Relaxed point defects in GeSiO4 (P3121)

Each is one defect in a periodic cell, named by the atoms that it adds and removes. Nearby atoms may have rearranged, and its site needn't be the most stable one. Unless it was free, the lattice is the bulk crystal's, which may come from another functional.

One interstitial H atom (Ge12HO48Si12, charge +1), loosely relaxed in r2SCAN:
73
Lattice="9.8995 0 0 4.9498 8.5732 0 0 0 11.0631" pbc="T T T"
Ge 6.283 2.389 0.031
O 10.389 6.803 0.521
O 2.9 2.593 0.595
O 5.459 6.857 0.605
O 7.853 2.647 0.791
O 5.286 1.724 1.304
O 12.772 6.008 1.293
O 10.25 1.749 1.38
O 7.827 6.015 1.358
Si 11.237 6.194 1.749
Si 3.767 1.96 1.817
Si 8.74 1.888 1.891
Si 6.296 6.236 1.852
O 10.65 4.732 2.231
O 3.206 0.518 2.299
O 5.73 4.794 2.338
O 8.158 0.505 2.437
O 3.698 2.976 3.086
O 11.111 7.15 3.066
O 6.198 7.253 3.12
O 8.781 2.908 3.313
Ge 4.725 4.26 3.674
Ge 9.846 4.388 3.731
Ge 12.071 8.447 3.717
Ge 7.21 8.564 3.678
H 8.461 2.565 4.219
O 6.098 1.188 4.264
O 1.284 1.316 4.285
O 3.721 5.542 4.302
O 8.726 5.577 4.301
O 5.762 3.695 4.983
O 10.817 3.8 5.044
O 8.234 8.06 5.014
O 13.108 7.996 5.05
Si 6.263 2.247 5.487
Si 1.458 2.337 5.536
Si 8.802 6.644 5.548
Si 3.83 6.578 5.55
O 7.897 2.385 5.772
O 2.984 2.527 6.025
O 5.362 6.829 6.012
O 10.335 6.861 6.028
O 5.538 1.734 6.836
O 10.46 1.793 6.773
O 7.947 6.033 6.779
O 12.9 5.999 6.819
Ge 8.801 1.964 7.28
Ge 3.889 1.947 7.419
Ge 6.314 6.248 7.372
Ge 11.278 6.282 7.402
O 8.197 0.471 7.94
O 3.209 0.444 7.983
O 5.707 4.715 7.952
O 10.636 4.77 7.99
O 8.642 3.166 8.545
O 6.249 7.375 8.712
O 11.232 7.443 8.717
O 3.827 3.074 8.755
Si 2.247 0.012 9.224
Si 7.263 0.061 9.214
Si 4.767 4.315 9.215
Si 9.616 4.314 9.164
O 1.261 1.205 9.717
O 6.356 1.304 9.722
O 3.8 5.534 9.674
O 8.656 5.516 9.677
O 10.468 3.807 10.452
O 5.694 3.917 10.494
O 8.128 8.16 10.485
O 13.142 8.185 10.473
Ge 3.849 6.64 11.033
Ge 8.732 6.619 11.041
Ge 11.184 2.336 11.054

One interstitial H atom (Ge12HO48Si12, atomic moments summing to 0.8 μB), loosely relaxed in r2SCAN:
73
Lattice="9.8995 0 0 4.9498 8.5732 0 0 0 11.0631" pbc="T T T"
Ge 11.172 2.34 0.029
Ge 6.299 2.353 0.013
O 10.461 6.871 0.472
O 2.907 2.573 0.597
O 5.541 6.87 0.587
O 7.89 2.582 0.719
O 5.297 1.73 1.305
O 12.863 6.078 1.283
O 10.24 1.681 1.375
O 7.889 6.077 1.396
Si 11.296 6.16 1.679
Si 3.781 1.972 1.826
Si 8.722 1.841 1.891
Si 6.352 6.285 1.874
O 10.759 4.678 2.014
O 8.119 0.415 2.338
O 3.233 0.544 2.355
O 5.782 4.842 2.356
O 11.119 7.086 3.034
O 3.73 3.015 3.066
O 6.197 7.323 3.118
O 8.675 2.815 3.261
Ge 2.25 0.051 3.726
Ge 4.769 4.276 3.672
Ge 9.85 4.507 3.692
Ge 12.063 8.406 3.666
O 6.106 1.153 4.248
H 8.444 2.477 4.164
O 1.26 1.387 4.282
O 3.757 5.547 4.303
O 8.557 5.653 4.356
O 5.75 3.658 4.993
O 13.105 7.99 5.015
O 8.18 8.151 5.106
O 10.701 3.832 5.194
Si 6.259 2.205 5.483
Si 3.822 6.583 5.547
Si 1.401 2.386 5.569
Si 8.739 6.692 5.573
O 7.868 2.357 5.814
O 2.948 2.531 6.041
O 5.34 6.846 6.049
O 10.292 6.906 6.032
O 5.505 1.69 6.818
O 10.455 1.721 6.803
O 12.867 5.997 6.795
O 7.952 6.12 6.88
Ge 8.796 1.948 7.29
Ge 3.864 1.929 7.408
Ge 6.299 6.274 7.407
Ge 11.237 6.268 7.371
O 8.169 0.448 7.919
O 5.714 4.716 7.949
O 3.202 0.434 8.011
O 10.607 4.768 7.992
O 8.629 3.148 8.563
O 3.841 3.065 8.745
O 11.24 7.398 8.718
O 6.217 7.386 8.763
Si 7.259 0.029 9.199
Si 4.783 4.298 9.211
Si 9.603 4.303 9.173
Si 2.242 0.014 9.255
O 1.273 1.215 9.742
O 6.323 1.248 9.716
O 3.843 5.532 9.68
O 8.653 5.5 9.719
O 10.491 3.795 10.428
O 13.195 8.194 10.427
O 5.719 3.887 10.478
O 8.143 8.161 10.498
Ge 3.927 6.671 11.014
Ge 8.79 6.636 11.058

One interstitial O atom (Ge9O37Si9), relaxed in r2SCAN with the lattice free:
55
Lattice="-0.0976 -0.074 -11.2031 0.1035 8.6735 11.2606 7.563 -4.2206 11.2404" pbc="T T T"
O 1.031 1.046 -6.969
O 0.398 1.645 -4.414
O 3.233 0.478 -3.066
O 0.716 4.789 -3.107
Si 2.26 -0.023 -1.861
O 1.333 1.184 -1.31
O 3.172 -0.539 -0.62
O 0.724 3.797 -0.65
Ge 3.839 -2 0.019
Ge 1.337 2.318 0.009
O 5.437 -1.729 0.627
O 2.926 2.577 0.647
O 0.526 6.758 0.625
O 0.355 1.772 1.336
Si 6.298 -2.308 1.88
Si 3.826 1.997 1.866
Si 1.374 6.198 1.885
O 3.254 0.565 2.376
O 0.779 4.783 2.396
O 6.186 -1.249 3.11
O 3.789 3.046 3.099
O 1.311 7.24 3.121
Ge 2.278 -0.064 3.67
O 3.303 -0.571 4.978
O 0.703 3.656 5.01
Si 1.236 2.197 5.434
Si 3.876 -1.961 5.584
O 2.873 2.256 5.645
O 5.396 -1.732 6.121
O 0.433 6.881 6.119
O 3.061 3.157 6.798
O 5.554 1.735 6.922
O 3.017 6.167 6.927
Ge 6.371 -2.267 7.465
Ge 1.395 6.37 7.481
Ge 4.075 2.065 7.758
O 5.804 4.828 8.175
O 6.397 -1.123 8.781
O 1.38 7.507 8.803
O 4.194 3.014 9.2
Si 7.351 0.063 9.358
Si 5.018 4.369 9.518
O 6.411 1.263 9.923
O 3.987 5.52 9.985
O 6.049 3.991 10.716
Ge 6.476 2.391 11.254
O 5.439 1.837 12.537
O 3 6.053 12.602
O 5.858 4.939 13.676
Ge 7.312 0.064 14.945
Ge 4.883 4.354 14.994
O 6.387 1.364 15.605
O 3.891 5.61 15.656
O 5.871 3.806 16.318
Si 6.473 2.402 16.852
